Relaxed point defects in Sc2O3 (C2/m)

Each is one defect in a periodic cell, named by the atoms that it adds and removes. Nearby atoms may have rearranged, and its site needn't be the most stable one. Unless it was free, the lattice is the bulk crystal's, which may come from another functional.

Li in place of one Sc atom (LiO45Sc29, charge +3, atomic moments summing to 0.9 μB), loosely relaxed in r2SCAN:
75
Lattice="5.1518 1.5961 7.8576 1.4704 6.3842 -7.8585 -6.6222 7.9803 0.0008" pbc="T T T"
Sc -2.764 11.226 -6.77
Sc 0.772 8.008 -6.355
O -3.886 12.804 -5.625
O 0.376 6.412 -5.104
O 0.51 9.612 -5.146
O -1.982 8.061 -4.926
O -1.829 11.264 -4.876
Li 2.177 6.43 -4.549
Sc -4.165 11.199 -4.114
Sc -1.332 6.407 -3.944
Sc -1.142 9.602 -3.848
Sc -0.989 12.82 -3.834
O -3.299 9.646 -2.997
O -3.274 12.881 -2.886
O 0.922 3.179 -2.673
O 2.885 6.242 -2.737
O 1.102 9.503 -2.658
O 1.488 6.286 -2.611
O -1.193 4.886 -2.293
O -1.181 7.928 -2.309
O -1.257 11.193 -2.207
O -1.294 14.473 -2.224
Sc 0.734 11.169 -1.516
Sc -5.961 9.578 -1.413
Sc 0.625 4.677 -1.337
Sc 0.63 8.051 -1.328
Sc -2.358 6.407 -1.13
Sc -2.397 9.604 -1.11
Sc 4.478 7.99 -0.857
Sc -2.197 12.775 -0.923
O 2.435 7.995 -0.398
O 2.395 4.744 -0.314
O 2.334 11.239 -0.287
O -4.284 6.447 -0.24
O -4.304 9.556 -0.236
O -0.043 3.188 -0.015
O 0.08 6.368 -0.029
O 6.497 8.004 0.02
O 0.082 9.595 -0.006
O -0.091 12.811 -0.045
O -2.334 4.83 0.212
O -2.295 8 0.172
O 4.254 9.651 0.341
O -2.33 11.123 0.31
O 4.262 6.366 0.374
Sc 2.259 6.391 0.991
Sc 2.277 9.595 1.011
Sc 2.375 3.179 1.088
Sc -4.199 8.002 1.181
Sc -0.727 4.796 1.442
Sc -0.619 11.227 1.393
Sc 5.939 6.417 1.505
Sc -0.801 8.023 1.537
O 1.224 7.996 2.134
O 1.229 4.737 2.153
O 1.273 11.304 2.181
O 1.253 1.614 2.284
O -0.856 6.355 2.693
O -0.808 9.696 2.7
O -0.963 12.78 2.692
O -2.93 8.038 2.825
O 3.174 6.34 2.932
O 3.227 3.147 3.061
Sc 1.033 3.293 3.682
Sc 1.054 6.411 3.772
Sc 1.075 9.644 3.793
Sc 4.027 4.813 4.024
Sc -2.362 9.609 4.021
O 1.835 4.83 4.876
O 1.808 8.011 4.852
O -0.559 6.433 5.167
O -0.52 9.604 5.203
O 3.786 3.113 5.665
Sc -0.77 7.999 6.439
Sc 2.768 4.788 6.781

Li in place of one Sc atom (LiO45Sc29, charge -1, atomic moments summing to 0.9 μB), loosely relaxed in r2SCAN:
75
Lattice="5.1518 1.5961 7.8576 1.4704 6.3842 -7.8585 -6.6222 7.9803 0.0008" pbc="T T T"
Sc -2.809 11.194 -6.78
Sc 0.766 7.993 -6.421
O -3.903 12.777 -5.666
O 0.512 6.383 -5.184
O 0.517 9.59 -5.189
O -1.897 7.969 -4.915
O -1.85 11.197 -4.889
Sc 2.55 6.393 -4.037
Sc -4.074 11.187 -4.045
Sc -1.099 6.393 -3.824
Sc -1.089 9.588 -3.825
Sc -1.007 12.781 -3.846
O 3.349 7.981 -2.981
O -3.3 9.592 -2.977
O -3.345 12.772 -2.953
O 0.919 3.172 -2.72
O 0.921 6.434 -2.696
O 0.928 9.55 -2.684
O -1.248 4.79 -2.234
O -1.278 7.986 -2.21
O -1.246 11.175 -2.223
O -1.253 14.353 -2.208
Sc 0.714 4.806 -1.489
Sc -5.958 9.591 -1.429
Sc 0.694 11.162 -1.446
Sc 0.608 7.983 -1.335
Sc 4.297 7.981 -1.078
Sc -2.341 9.555 -1.052
Sc -2.315 12.748 -1.094
Sc -2.332 6.414 -1.047
O 2.371 4.731 -0.299
O -4.269 6.408 -0.26
O 2.348 7.981 -0.273
O -4.277 9.561 -0.27
O 2.38 11.227 -0.298
O -0.021 3.173 -0.029
O 0.099 6.281 -0.048
O 6.532 7.985 -0.033
O 0.112 9.675 -0.022
O -0.007 12.789 -0.009
O -2.338 4.813 0.275
O 4.244 6.363 0.255
O -2.308 7.987 0.272
O 4.245 9.596 0.26
O -2.338 11.151 0.27
Sc 2.293 6.341 1.006
Sc 2.291 9.621 1.014
Sc 2.343 3.173 1.079
Sc -4.193 7.985 1.098
Sc -0.664 4.87 1.436
Sc 5.922 6.374 1.431
Sc -0.68 11.087 1.453
Li -0.883 7.983 1.569
O 1.246 1.594 2.193
O 1.278 4.758 2.181
O 1.27 11.204 2.188
O 1.307 7.983 2.258
O -0.867 6.383 2.723
O -0.869 9.566 2.736
O -0.965 12.764 2.657
O 3.241 6.418 2.933
O 3.316 3.171 2.954
O -3.336 7.977 3
Sc 1.064 3.172 3.829
Sc 1.04 6.373 3.828
Sc 1.034 9.597 3.838
Sc 4.057 4.782 4.013
Sc -2.503 9.567 4.025
O 1.85 4.779 4.874
O 1.843 7.986 4.883
O -0.521 6.403 5.203
O -0.528 9.582 5.22
O 3.891 3.205 5.64
Sc -0.797 7.984 6.442
Sc 2.845 4.811 6.779

Li in place of one Sc atom (LiO90Sc59, charge -2), relaxed in r2SCAN:
150
Lattice="-5.1518 7.9803 -7.8576 -5.1518 -7.9803 -7.8576 -13.2444 0 0.0017" pbc="T T T"
O -19.277 -0.001 -15.456
Sc -21.232 0 -14.514
Sc -17.726 0 -14.155
O -9.012 -1.668 -13.573
O -9.012 1.666 -13.573
O -15.712 -0.001 -13.513
O -11.463 0 -13.149
O -17.811 -1.659 -12.987
O -17.811 1.659 -12.987
O -19.969 -0.001 -12.856
O -13.707 -1.622 -12.712
O -13.706 1.619 -12.711
Sc -9.195 -3.1 -11.882
Sc -15.845 -1.603 -11.888
Sc -15.845 1.603 -11.888
Sc -9.194 3.1 -11.882
Sc -12.868 -3.198 -11.677
Sc -19.497 -1.594 -11.661
Sc -12.863 -0.002 -11.686
Sc -19.498 1.592 -11.662
Sc -12.868 3.196 -11.678
Li -9.188 0 -11.474
O -8.44 -4.779 -10.827
O -15.086 -3.214 -10.818
O -8.368 -1.639 -10.791
O -15.091 0 -10.81
O -8.365 1.639 -10.793
O -15.087 3.214 -10.819
O -8.44 4.778 -10.827
O -10.93 -0.001 -10.571
O -17.448 -4.803 -10.539
O -10.842 -3.194 -10.549
O -17.455 -1.596 -10.518
O -17.456 1.593 -10.519
O -10.842 3.191 -10.55
O -17.448 4.802 -10.54
O -13.031 -4.79 -10.054
O -13.031 4.789 -10.055
O -19.627 -3.224 -10.036
O -13.054 -1.618 -10.043
O -19.638 -0.001 -10.049
O -13.054 1.618 -10.043
O -19.627 3.225 -10.037
Sc -17.704 -6.389 -9.283
Sc -11.088 -4.782 -9.303
Sc -17.7 -3.201 -9.298
Sc -11.086 -1.573 -9.342
Sc -17.706 -0.001 -9.292
Sc -11.087 1.571 -9.341
Sc -17.7 3.2 -9.3
Sc -11.088 4.78 -9.305
Sc -17.705 6.388 -9.284
Sc -14.12 -6.391 -8.918
Sc -7.482 -4.788 -8.925
Sc -14.107 -3.193 -8.926
Sc -7.488 -1.6 -8.94
Sc -14.113 -0.001 -8.93
Sc -7.487 1.599 -8.941
Sc -14.107 3.192 -8.928
Sc -7.482 4.786 -8.927
Sc -14.12 6.39 -8.919
O -16.038 -6.398 -8.132
O -9.426 -4.784 -8.132
O -16.035 -3.185 -8.133
O -9.432 -1.589 -8.137
O -16.04 0 -8.121
O -9.431 1.588 -8.138
O -16.036 3.184 -8.134
O -9.426 4.783 -8.133
O -16.039 6.397 -8.133
O -18.396 -4.774 -7.865
O -11.78 -3.192 -7.858
O -11.783 0.001 -7.861
O -11.779 3.19 -7.86
O -18.397 4.773 -7.867
O -11.785 -6.375 -7.839
O -5.14 -1.595 -7.84
O -5.142 1.594 -7.842
O -11.785 6.375 -7.84
O -7.511 -6.37 -7.57
O -14.122 -4.792 -7.579
O -7.506 -3.191 -7.572
O -14.128 -1.595 -7.57
O -7.501 0 -7.575
O -14.129 1.594 -7.571
O -7.506 3.19 -7.573
O -14.122 4.79 -7.579
O -7.511 6.369 -7.571
Sc -9.453 -6.381 -6.774
Sc -16.062 -4.791 -6.778
Sc -9.437 -3.185 -6.787
Sc -16.068 -1.598 -6.773
Sc -9.429 0 -6.786
Sc -16.068 1.598 -6.772
Sc -9.438 3.184 -6.787
Sc -16.062 4.791 -6.779
Sc -9.453 6.38 -6.774
Sc -5.817 -6.405 -6.39
Sc -12.453 -4.774 -6.413
Sc -5.831 -3.202 -6.404
Sc -12.449 -1.591 -6.426
Sc -5.837 0 -6.402
Sc -12.451 1.592 -6.424
Sc -5.83 3.202 -6.405
Sc -12.452 4.774 -6.414
Sc -5.817 6.405 -6.391
O -10.51 -4.753 -5.67
O -3.891 -3.185 -5.665
O -10.51 -1.586 -5.663
O -3.896 0 -5.653
O -10.511 1.584 -5.663
O -3.891 3.184 -5.665
O -10.51 4.752 -5.67
O -6.117 -4.798 -5.175
O -12.706 -3.171 -5.17
O -6.089 -1.6 -5.158
O -12.713 0 -5.173
O -6.089 1.602 -5.158
O -12.706 3.174 -5.169
O -6.118 4.798 -5.175
O -15.077 -4.778 -4.882
O -8.481 -3.18 -4.88
O -15.106 -1.594 -4.873
O -8.468 0 -4.883
O -15.105 1.593 -4.874
O -8.481 3.178 -4.88
O -15.078 4.777 -4.881
Sc -10.693 -3.184 -4.041
Sc -4.067 -1.612 -4.018
Sc -10.692 0 -4.038
Sc -4.067 1.612 -4.018
Sc -10.693 3.184 -4.04
Sc -14.324 -3.194 -3.81
Sc -7.7 -1.593 -3.807
Sc -14.332 -0.001 -3.804
Sc -7.7 1.592 -3.806
Sc -14.324 3.192 -3.808
O -9.912 -1.589 -2.977
O -3.282 0 -2.963
O -9.912 1.589 -2.976
O -5.682 -1.585 -2.661
O -12.305 -0.001 -2.682
O -5.682 1.584 -2.66
O -14.5 -1.592 -2.184
O -7.882 0 -2.197
O -14.499 1.591 -2.183
Sc -5.97 0 -1.386
Sc -2.331 -0.001 -1.046
O -4.271 0 -0.26
O -0.012 -0.001 -0.002

V in place of one Sc atom (O45Sc29V, charge +2), loosely relaxed in r2SCAN:
75
Lattice="5.1518 1.5961 7.8576 1.4704 6.3842 -7.8585 -6.6222 7.9803 0.0008" pbc="T T T"
Sc -2.815 11.19 -6.802
Sc 0.789 7.981 -6.417
O -3.892 12.749 -5.671
O 0.542 6.374 -5.18
O 0.521 9.593 -5.186
O -1.89 7.953 -4.861
O -1.846 11.175 -4.89
Sc 2.534 6.389 -4.024
Sc -4.083 11.166 -4.048
Sc -1.04 6.379 -3.81
Sc -1.07 9.582 -3.819
Sc -1.192 12.786 -3.79
O 3.351 7.993 -2.969
O -3.283 12.756 -2.966
O -3.278 9.591 -2.941
O 0.94 3.194 -2.696
O 0.933 6.391 -2.669
O 0.921 9.556 -2.689
O -1.248 4.794 -2.184
O -1.272 7.977 -2.156
O -1.237 11.161 -2.174
O -1.251 14.359 -2.172
Sc 0.708 4.778 -1.457
Sc -5.913 9.558 -1.467
Sc 0.741 11.208 -1.533
Sc 0.68 7.977 -1.403
Sc -2.286 6.382 -1.056
Sc -2.289 9.583 -1.062
Sc -2.335 12.766 -1.051
Sc 4.303 7.979 -1.037
O 2.35 4.778 -0.253
O -4.232 6.433 -0.288
O 2.369 7.975 -0.262
O -4.224 9.517 -0.269
O 2.339 11.173 -0.264
O 0.028 3.213 0.019
O 0.013 6.433 0.043
O 0.04 12.741 -0.016
O 0.018 9.494 0.062
O -2.353 4.79 0.275
O 4.266 6.369 0.296
O 4.266 9.587 0.291
O -2.348 11.165 0.286
O -2.182 7.979 0.422
Sc 2.332 3.166 1.069
Sc 2.322 6.372 1.061
Sc -4.297 7.972 1.112
Sc 2.323 9.582 1.058
Sc -0.675 4.774 1.403
Sc 5.954 6.384 1.423
Sc -0.647 11.189 1.376
V -0.691 8.006 1.505
O 1.111 7.982 2.132
O 1.25 1.602 2.194
O 1.206 4.84 2.247
O 1.224 11.122 2.246
O -1.076 6.617 2.476
O -1.082 9.368 2.488
O -0.943 12.745 2.657
O 3.283 3.201 2.975
O 3.255 6.405 2.996
O -3.439 7.983 3.028
Sc 1.053 3.194 3.82
Sc 1.195 6.37 3.856
Sc 1.202 9.596 3.873
Sc 4.095 4.78 4.031
Sc -2.67 9.576 4.077
O 1.824 4.781 4.93
O 1.865 7.976 4.918
O -0.573 6.389 5.028
O -0.567 9.597 5.044
O 3.907 3.205 5.67
Sc -0.752 8.001 6.34
Sc 2.823 4.778 6.79
O -1.463 9.569 7.822

V in place of one Sc atom (O45Sc29V, atomic moments summing to 1.9 μB), loosely relaxed in r2SCAN:
75
Lattice="5.1518 1.5961 7.8576 1.4704 6.3842 -7.8585 -6.6222 7.9803 0.0008" pbc="T T T"
Sc -2.832 11.178 -6.793
Sc 0.788 7.996 -6.416
O -3.899 12.761 -5.669
O 0.538 6.386 -5.174
O 0.524 9.594 -5.175
O -1.868 7.971 -4.878
O -1.857 11.172 -4.895
Sc 2.55 6.386 -4.028
Sc -4.076 11.169 -4.038
Sc -1.074 6.38 -3.815
Sc -1.088 9.581 -3.82
Sc -1.069 12.778 -3.836
O 3.339 7.988 -2.971
O -3.301 9.569 -2.969
O -3.316 12.76 -2.963
O 0.932 3.196 -2.687
O 0.927 6.392 -2.673
O 0.931 9.573 -2.684
O -1.26 4.801 -2.186
O -1.271 7.979 -2.176
O -1.262 11.167 -2.2
O -1.254 14.356 -2.2
Sc 0.685 4.781 -1.443
Sc 0.675 7.985 -1.422
Sc -5.936 9.574 -1.446
Sc 0.677 11.174 -1.443
Sc -2.329 6.394 -1.057
Sc 4.305 7.983 -1.068
Sc -2.324 9.569 -1.058
Sc -2.343 12.767 -1.086
O 2.346 4.789 -0.272
O -4.258 6.414 -0.276
O 2.36 7.985 -0.277
O -4.254 9.539 -0.273
O 2.353 11.176 -0.279
O 0.024 3.185 -0.001
O 0.012 6.415 0.034
O 6.588 7.98 -0.03
O 0.002 9.588 -0.005
O 0.02 12.771 0.003
O -2.356 4.792 0.273
O 4.267 6.375 0.273
O 4.269 9.588 0.277
O -2.361 11.175 0.267
O -2.273 7.974 0.355
Sc 2.318 3.183 1.066
Sc 2.34 6.382 1.075
Sc -4.244 7.977 1.109
Sc 2.341 9.58 1.07
Sc 5.934 6.373 1.442
V -0.595 7.997 1.384
Sc -0.704 11.13 1.447
Sc -0.707 4.845 1.467
O 1.254 1.604 2.194
O 1.247 4.794 2.203
O 1.231 7.965 2.163
O 1.24 11.151 2.203
O -0.967 9.459 2.607
O -0.947 6.449 2.671
O -0.939 12.748 2.682
O 3.315 3.185 2.954
O 3.297 6.39 2.973
O -3.399 7.972 3.018
Sc 1.07 3.191 3.826
Sc 1.065 6.396 3.811
Sc 1.087 9.567 3.817
Sc 4.065 4.78 4.033
Sc -2.56 9.557 4.024
O 1.855 4.792 4.877
O 1.848 7.982 4.887
O -0.553 9.585 5.133
O -0.535 6.378 5.171
O 3.896 3.199 5.657
Sc -0.783 7.987 6.406
Sc 2.815 4.793 6.776

V in place of one Sc atom (O45Sc29V, charge -2, atomic moments summing to 1.9 μB), loosely relaxed in r2SCAN:
75
Lattice="5.1518 1.5961 7.8576 1.4704 6.3842 -7.8585 -6.6222 7.9803 0.0008" pbc="T T T"
Sc -2.829 11.168 -6.779
Sc 0.78 7.998 -6.417
O -3.906 12.759 -5.671
O 0.534 6.385 -5.175
O 0.527 9.6 -5.173
O -1.843 7.986 -4.882
O -1.866 11.177 -4.891
Sc 2.545 6.39 -4.041
Sc -4.079 11.165 -4.044
Sc -1.07 6.384 -3.803
Sc -1.075 9.582 -3.805
Sc -1.048 12.782 -3.839
O 3.335 7.99 -2.969
O -3.299 9.569 -2.972
O -3.315 12.765 -2.96
O 0.935 3.189 -2.691
O 0.927 6.397 -2.686
O 0.93 9.568 -2.684
O -1.254 4.781 -2.191
O -1.273 7.982 -2.178
O -1.258 11.175 -2.199
O -1.256 14.358 -2.196
Sc 0.685 4.792 -1.44
Sc 0.641 7.98 -1.375
Sc -5.945 9.577 -1.434
Sc 0.674 11.17 -1.435
Sc -2.334 6.393 -1.059
Sc 4.296 7.983 -1.085
Sc -2.344 9.563 -1.066
Sc -2.34 12.761 -1.093
O 2.353 4.788 -0.281
O -4.272 6.394 -0.276
O 2.356 7.98 -0.286
O -4.275 9.564 -0.278
O 2.351 11.174 -0.288
O 0.014 3.18 0.003
O -0.003 6.336 -0.031
O 6.581 7.981 -0.021
O 0.003 9.624 -0.024
O 0.005 12.78 -0.002
O -2.362 4.783 0.285
O 4.268 6.377 0.272
O -2.346 7.981 0.304
O 4.266 9.585 0.276
O -2.361 11.173 0.276
Sc 2.321 3.194 1.077
Sc 2.345 6.393 1.095
Sc -4.243 7.979 1.101
Sc 2.338 9.568 1.094
V -0.56 7.979 1.319
Sc 5.929 6.368 1.442
Sc -0.699 4.857 1.453
Sc -0.706 11.097 1.455
O 1.246 1.608 2.189
O 1.252 4.802 2.191
O 1.31 7.977 2.208
O 1.25 11.159 2.189
O -0.936 6.435 2.681
O -0.936 9.519 2.683
O -0.933 12.743 2.684
O 3.299 3.188 2.954
O 3.321 6.378 2.967
O -3.4 7.978 3.013
Sc 1.056 3.196 3.82
Sc 1.054 6.405 3.797
Sc 1.054 9.554 3.799
Sc 4.081 4.779 4.042
Sc -2.528 9.562 4.018
O 1.862 4.79 4.876
O 1.859 7.978 4.899
O -0.531 6.386 5.172
O -0.537 9.577 5.174
O 3.895 3.198 5.661
Sc -0.793 7.98 6.426
Sc 2.807 4.798 6.767

V in place of one Sc atom (O45Sc29V, charge -1, atomic moments summing to 2.7 μB), loosely relaxed in r2SCAN:
75
Lattice="5.1518 1.5961 7.8576 1.4704 6.3842 -7.8585 -6.6222 7.9803 0.0008" pbc="T T T"
Sc -2.836 11.168 -6.789
Sc 0.78 8.001 -6.412
O -3.902 12.757 -5.666
O 0.541 6.384 -5.178
O 0.532 9.604 -5.176
O -1.831 7.986 -4.881
O -1.858 11.176 -4.892
Sc 2.548 6.389 -4.031
Sc -4.075 11.165 -4.037
Sc -1.072 6.383 -3.814
Sc -1.079 9.584 -3.814
Sc -1.051 12.782 -3.848
O 3.329 7.99 -2.97
O -3.305 9.568 -2.974
O -3.325 12.761 -2.961
O 0.931 3.188 -2.688
O 0.921 6.399 -2.683
O 0.928 9.568 -2.682
O -1.259 4.785 -2.197
O -1.277 7.98 -2.184
O -1.264 11.175 -2.207
O -1.258 14.356 -2.203
Sc 0.685 4.794 -1.445
Sc 0.641 7.981 -1.38
Sc -5.948 9.579 -1.436
Sc 0.671 11.167 -1.437
Sc 4.3 7.982 -1.078
Sc -2.337 9.561 -1.054
Sc -2.34 12.762 -1.088
Sc -2.334 6.395 -1.049
O 2.353 4.786 -0.277
O -4.273 6.395 -0.27
O 2.357 7.982 -0.28
O -4.273 9.564 -0.273
O 2.352 11.173 -0.283
O 0.014 3.18 0.001
O 0.003 6.334 -0.029
O 6.578 7.98 -0.023
O -0.005 9.625 -0.03
O 0.012 12.781 -0.003
O -2.364 4.783 0.279
O 4.267 6.377 0.269
O -2.346 7.98 0.302
O 4.266 9.585 0.274
O -2.363 11.175 0.272
Sc 2.317 3.194 1.069
Sc 2.339 6.394 1.082
Sc -4.243 7.98 1.097
Sc 2.339 9.568 1.086
V -0.557 7.979 1.323
Sc 5.93 6.363 1.445
Sc -0.696 4.859 1.454
Sc -0.704 11.094 1.457
O 1.249 1.609 2.197
O 1.258 4.804 2.197
O 1.316 7.979 2.213
O 1.255 11.153 2.195
O -0.93 6.432 2.682
O -0.933 9.521 2.684
O -0.932 12.739 2.682
O 3.306 3.188 2.956
O 3.329 6.379 2.967
O -3.396 7.977 3.015
Sc 1.065 3.195 3.83
Sc 1.058 6.407 3.805
Sc 1.057 9.554 3.809
Sc 4.075 4.779 4.035
Sc -2.532 9.562 4.012
O 1.853 4.794 4.875
O 1.849 7.979 4.899
O -0.534 6.383 5.176
O -0.542 9.58 5.177
O 3.89 3.2 5.656
Sc -0.793 7.98 6.421
Sc 2.81 4.795 6.775

V in place of one Sc atom (O45Sc29V, charge -4, atomic moments summing to 3.5 μB), relaxed in r2SCAN:
75
Lattice="5.1518 1.5961 7.8576 1.4704 6.3842 -7.8585 -6.6222 7.9803 0.0008" pbc="T T T"
Sc -2.835 11.156 -6.774
Sc 0.779 7.998 -6.417
O -3.91 12.763 -5.68
O 0.523 6.383 -5.177
O 0.526 9.602 -5.174
O -1.87 7.98 -4.877
O -1.885 11.182 -4.894
Sc 2.551 6.402 -4.053
Sc -4.075 11.155 -4.062
Sc -1.075 6.391 -3.786
Sc -1.073 9.578 -3.789
Sc -1.06 12.778 -3.825
O 3.369 7.987 -2.971
O -3.262 9.574 -2.977
O -3.297 12.764 -2.96
O 0.944 3.191 -2.69
O 0.938 6.392 -2.68
O 0.933 9.566 -2.683
O -1.252 4.78 -2.18
O -1.267 7.973 -2.173
O -1.257 11.189 -2.189
O -1.251 14.345 -2.186
Sc 0.684 4.791 -1.439
Sc 0.644 7.978 -1.373
Sc -5.942 9.575 -1.439
Sc 0.674 11.167 -1.437
Sc -2.332 6.401 -1.059
Sc 4.305 7.991 -1.092
Sc -2.336 9.56 -1.078
Sc -2.342 12.762 -1.093
O 2.352 4.795 -0.294
O -4.272 6.394 -0.283
O 2.357 7.979 -0.295
O -4.274 9.561 -0.302
O 2.351 11.169 -0.313
O 0.021 3.181 0.005
O -0.015 6.338 -0.034
O 6.58 7.982 -0.022
O -0.002 9.623 -0.025
O 0.006 12.774 0
O -2.363 4.778 0.292
O 4.268 6.378 0.285
O -2.346 7.984 0.322
O 4.266 9.587 0.3
O -2.364 11.174 0.291
Sc 2.308 3.19 1.084
Sc 2.347 6.391 1.102
Sc -4.246 7.986 1.104
Sc 2.331 9.577 1.106
V -0.564 7.981 1.321
Sc 5.931 6.371 1.44
Sc -0.704 4.859 1.453
Sc -0.71 11.104 1.455
O 1.244 1.596 2.181
O 1.244 4.813 2.181
O 1.305 7.966 2.202
O 1.244 11.167 2.18
O -0.946 6.437 2.677
O -0.934 9.523 2.68
O -0.947 12.752 2.68
O 3.262 3.19 2.956
O 3.305 6.382 2.968
O -3.415 7.972 3.014
Sc 1.061 3.191 3.802
Sc 1.063 6.406 3.786
Sc 1.054 9.561 3.779
Sc -2.531 9.571 4.036
Sc 4.073 4.769 4.057
O 1.886 4.796 4.871
O 1.881 7.973 4.904
O -0.515 6.386 5.176
O -0.527 9.568 5.176
O 3.901 3.201 5.667
Sc -0.791 7.976 6.43
Sc 2.812 4.785 6.76

V in place of one Sc atom (O90Sc59V, charge +1, atomic moments summing to 1 μB), loosely relaxed in r2SCAN:
150
Lattice="-5.1518 7.9803 -7.8576 -5.1518 -7.9803 -7.8576 -13.2444 0 0.0017" pbc="T T T"
O -10.306 0.001 -15.701
O -19.118 0 -15.295
Sc -21.209 0.001 -14.577
V -17.569 0.002 -14.29
O -15.77 0.001 -13.59
O -9.051 -1.602 -13.512
O -9.051 1.603 -13.512
O -17.924 -1.436 -13.128
O -17.923 1.438 -13.128
O -11.243 0.001 -13.015
O -13.672 -1.57 -12.74
O -20.337 0 -12.682
O -13.672 1.571 -12.74
Sc -9.231 -3.191 -11.886
Sc -15.828 -1.603 -11.886
Sc -9.226 0.001 -11.87
Sc -15.828 1.605 -11.886
Sc -9.231 3.193 -11.886
Sc -12.866 -3.18 -11.678
Sc -19.514 -1.585 -11.662
Sc -12.85 0.001 -11.664
Sc -19.514 1.585 -11.661
Sc -12.866 3.18 -11.677
O -8.452 -4.787 -10.825
O -15.072 -3.18 -10.819
O -8.449 -1.607 -10.814
O -15.083 0.001 -10.84
O -8.449 1.608 -10.814
O -15.072 3.181 -10.819
O -8.453 4.788 -10.825
O -17.49 -1.612 -10.604
O -17.49 1.611 -10.604
O -17.452 -4.797 -10.529
O -10.847 -3.188 -10.536
O -10.84 0 -10.52
O -10.848 3.187 -10.536
O -17.452 4.796 -10.529
O -13.037 -1.591 -10.052
O -13.037 1.593 -10.051
O -13.035 -4.792 -10.04
O -19.658 -3.2 -10.041
O -19.655 0 -10.041
O -19.658 3.2 -10.041
O -13.035 4.794 -10.04
Sc -17.695 -6.391 -9.285
Sc -11.087 -4.775 -9.308
Sc -17.712 -3.194 -9.305
Sc -11.095 -1.591 -9.282
Sc -17.706 0 -9.332
Sc -11.096 1.591 -9.281
Sc -17.712 3.193 -9.305
Sc -11.086 4.775 -9.307
Sc -17.696 6.391 -9.285
Sc -14.086 -6.379 -8.927
Sc -7.49 -4.788 -8.93
Sc -14.111 -3.188 -8.919
Sc -7.489 -1.601 -8.913
Sc -14.112 0.001 -8.917
Sc -7.489 1.601 -8.914
Sc -14.111 3.189 -8.919
Sc -7.489 4.788 -8.93
Sc -14.087 6.379 -8.928
O -15.995 -6.443 -8.11
O -9.432 -4.787 -8.124
O -16.044 -3.194 -8.132
O -9.426 -1.601 -8.114
O -16.05 0.001 -8.145
O -9.426 1.602 -8.114
O -16.044 3.196 -8.132
O -9.431 4.788 -8.124
O -15.996 6.444 -8.111
O -18.39 -1.595 -7.87
O -18.39 1.595 -7.87
O -11.772 -6.412 -7.817
O -18.365 -4.798 -7.844
O -11.782 -3.207 -7.843
O -11.781 0 -7.841
O -11.782 3.207 -7.843
O -18.366 4.798 -7.845
O -11.769 6.414 -7.816
O -7.507 -6.378 -7.576
O -14.129 -4.791 -7.581
O -7.506 -3.199 -7.568
O -14.128 -1.593 -7.573
O -7.509 0 -7.568
O -14.128 1.594 -7.572
O -7.506 3.2 -7.568
O -14.128 4.792 -7.581
O -7.508 6.379 -7.576
Sc -9.442 -6.373 -6.796
Sc -16.063 -4.794 -6.781
Sc -9.446 -3.193 -6.772
Sc -16.061 -1.597 -6.778
Sc -9.444 0 -6.771
Sc -16.061 1.598 -6.778
Sc -9.446 3.194 -6.772
Sc -16.063 4.796 -6.781
Sc -9.443 6.375 -6.797
Sc -5.837 -6.387 -6.409
Sc -12.479 -4.807 -6.405
Sc -5.828 -3.197 -6.411
Sc -12.469 -1.599 -6.389
Sc -5.828 0.001 -6.418
Sc -12.469 1.602 -6.389
Sc -5.828 3.199 -6.411
Sc -12.478 4.81 -6.406
Sc -5.837 6.39 -6.409
O -3.889 -3.201 -5.653
O -3.89 0 -5.661
O -3.889 3.202 -5.653
O -10.55 -4.819 -5.639
O -10.523 -1.603 -5.642
O -10.523 1.603 -5.642
O -10.549 4.819 -5.638
O -6.104 -4.791 -5.167
O -12.71 -3.215 -5.16
O -6.09 -1.598 -5.173
O -12.707 0.001 -5.155
O -6.09 1.601 -5.173
O -12.71 3.218 -5.16
O -6.104 4.794 -5.167
O -15.072 -4.801 -4.891
O -8.494 -3.202 -4.871
O -15.096 -1.599 -4.879
O -8.487 0 -4.866
O -15.096 1.6 -4.879
O -8.493 3.202 -4.871
O -15.071 4.801 -4.892
Sc -10.697 -3.19 -4.021
Sc -4.07 -1.593 -4.031
Sc -10.687 0.001 -4.016
Sc -4.07 1.595 -4.031
Sc -10.697 3.192 -4.022
Sc -14.326 -3.192 -3.812
Sc -7.706 -1.599 -3.82
Sc -14.325 0 -3.811
Sc -7.706 1.6 -3.82
Sc -14.325 3.192 -3.812
O -9.912 -1.602 -2.952
O -3.29 0.001 -2.966
O -9.911 1.604 -2.952
O -5.695 -1.594 -2.674
O -12.298 0 -2.67
O -5.695 1.594 -2.675
O -14.492 -1.597 -2.185
O -14.492 1.598 -2.185
O -7.896 0.001 -2.147
Sc -5.94 0 -1.424
Sc -2.325 0 -1.069
O -4.264 0.001 -0.27
